Relaxed structures from a DFT study of the aqueous cleavage of the Si-O bond of Si(OSiH3)2Cl-OSiH3 (a cluster model of SiO2) by F⁻; 3 further explicit waters

They can include metastable forms and fragments. Learned potentials proposed many of the starting structures.

The reactants' complex (1 Cl, 1 F, 15 H, 6 O and 4 Si atoms, charge -1, singlet), relaxed in B3LYP-D4 in a continuum of water:
27
pbc="F F F"
Si -0.494 2.198 -2.415
O 0.426 1.649 -1.155
Si 1.586 0.63 -0.691
Cl 3.314 1.241 -1.685
O 1.341 -0.884 -1.171
Si 0.452 -2.277 -1.141
O 1.91 0.775 0.877
Si 1.883 0.003 2.341
F -0.798 -0.361 0.79
O -2.847 -0.023 -0.792
O -1.203 2.126 1.516
O -1.396 -2.189 2.517
H -0.976 1.054 -3.222
H -1.629 2.956 -1.848
H 0.335 3.088 -3.263
H 1.122 -3.191 -2.099
H 0.472 -2.899 0.198
H -0.929 -2.037 -1.607
H 0.787 0.525 3.181
H 3.179 0.304 2.996
H 1.761 -1.458 2.153
H -2.638 -0.468 -1.625
H -2.048 -0.176 -0.219
H -1.034 1.18 1.263
H -0.668 2.63 0.886
H -0.762 -2.905 2.366
H -1.146 -1.491 1.847

The products' complex (1 Cl, 1 F, 15 H, 6 O and 4 Si atoms, charge -1, singlet), relaxed in B3LYP-D4 in a continuum of water:
27
pbc="F F F"
Si -1.54 3.654 1.601
O -1.319 2.533 0.413
Si -0.794 0.976 0.343
Cl -1.183 1.074 -2.027
O 0.792 0.706 0.009
Si 2.217 0.967 0.794
O 0.643 -2.763 -1.321
Si 1.289 -2.897 0.195
F -0.583 0.862 2.036
O 1.369 -0.633 -3.001
O -1.969 -2.307 -1.502
O -1.883 -0.284 0.322
H -0.271 3.934 2.314
H -2.563 3.203 2.576
H -2.011 4.894 0.94
H 2.28 2.367 1.283
H 3.306 0.734 -0.183
H 2.384 0.045 1.941
H 1.498 -4.325 0.551
H 0.401 -2.278 1.209
H 2.603 -2.214 0.183
H -2.003 -1.522 -0.902
H -2.011 -0.683 1.198
H -2.156 -1.951 -2.384
H -0.347 -2.646 -1.412
H 0.647 -0.027 -2.737
H 1.207 -1.421 -2.439

An intermediate (1 Cl, 1 F, 15 H, 6 O and 4 Si atoms, charge -1, singlet), relaxed in B3LYP-D4 in a continuum of water:
27
pbc="F F F"
Si -1.713 -1.585 3.173
O -1.335 -1.731 1.574
Si -0.514 -0.851 0.462
Cl -0.837 -2.693 -1.088
O 1.1 -1.102 0.265
Si 2.476 -0.59 1.028
O -1.317 0.112 -0.584
Si -2.077 0.165 -2.042
F -0.258 0.462 1.556
O 1.926 -0.699 -2.533
O 0.415 2.829 0.318
O 1.33 1.997 -2.157
H -2.598 -0.418 3.406
H -0.487 -1.449 3.995
H -2.428 -2.824 3.56
H 2.375 -0.819 2.489
H 2.727 0.845 0.765
H 3.592 -1.393 0.479
H -3.285 -0.693 -2.055
H -1.178 -0.201 -3.158
H -2.5 1.577 -2.221
H 1.702 0.249 -2.386
H 1.511 -1.154 -1.78
H -0.383 3.367 0.207
H 0.116 2.033 0.802
H 0.66 2.281 -2.796
H 0.981 2.284 -1.278
